Relaxed crystal structures

RhSbS (Pmn21), relaxed in r2SCAN+rVV10:
{"group": "Pmn2_1", "cell": {"a": 3.8, "b": 4.967, "c": 6.061}, "sites": [["Rh", "2a", 0, 0.2309, 0], ["Sb", "2a", 0, 0.4569, 0.3785], ["S", "2a", 0, 0.0533, 0.6284]]}

CoSbS (P21/c), relaxed in r2SCAN+rVV10:
{"group": "P2_1/c", "cell": {"a": 6.011, "b": 5.8, "c": 6.016, "beta": 105.65}, "sites": [["Co", "4e", 0.2745, 0.0156, 0.2636], ["Sb", "4e", 0.1479, 0.6273, 0.3556], ["S", "4e", 0.3611, 0.368, 0.1439]]}

CoSbSe (P21/c), relaxed in r2SCAN+rVV10:
{"group": "P2_1/c", "cell": {"a": 6.198, "b": 5.967, "c": 6.197, "beta": 106.19}, "sites": [["Co", "4e", 0.2627, 0.0069, 0.258], ["Sb", "4e", 0.1417, 0.6325, 0.3597], ["Se", "4e", 0.3587, 0.3658, 0.1434]]}

CoSbTe (P21/c), relaxed in r2SCAN+rVV10:
{"group": "P2_1/c", "cell": {"a": 6.474, "b": 6.2, "c": 6.459, "beta": 107.07}, "sites": [["Co", "4e", 0.2508, 0.9984, 0.2519], ["Sb", "4e", 0.134, 0.64, 0.3645], ["Te", "4e", 0.3572, 0.3638, 0.1424]]}

BiRhTe (P21/c), relaxed in r2SCAN+rVV10:
{"group": "P2_1/c", "cell": {"a": 6.801, "b": 6.541, "c": 6.813, "beta": 106.82}, "sites": [["Rh", "4e", 0.2582, 0.0053, 0.2538], ["Bi", "4e", 0.1387, 0.6392, 0.3621], ["Te", "4e", 0.3556, 0.3671, 0.1417]]}

BiRhTe (Pc), relaxed in r2SCAN+rVV10:
{"group": "Pc", "cell": {"a": 9.794, "b": 6.555, "c": 6.798, "beta": 92.27}, "sites": [["Rh", "2a", 0.163, 0.7511, 0.833], ["Te", "2a", 0.0953, 0.3851, 0.6901], ["Te", "2a", 0.2418, 0.1142, 0.979], ["Rh", "2a", 0.4936, 0.7534, 0.5003], ["Bi", "2a", 0.4281, 0.3866, 0.3579], ["Bi", "2a", 0.5768, 0.1112, 0.6482], ["Rh", "2a", 0.8417, 0.7546, 0.1726], ["Bi", "2a", 0.7555, 0.3891, 0.0236], ["Te", "2a", 0.9018, 0.1174, 0.3138]]}

BiIrTe (P21/c), relaxed in r2SCAN+rVV10:
{"group": "P2_1/c", "cell": {"a": 6.805, "b": 6.534, "c": 6.807, "beta": 105.59}, "sites": [["Ir", "4e", 0.2591, 0.0069, 0.2532], ["Bi", "4e", 0.1377, 0.6383, 0.3628], ["Te", "4e", 0.3583, 0.3704, 0.141]]}
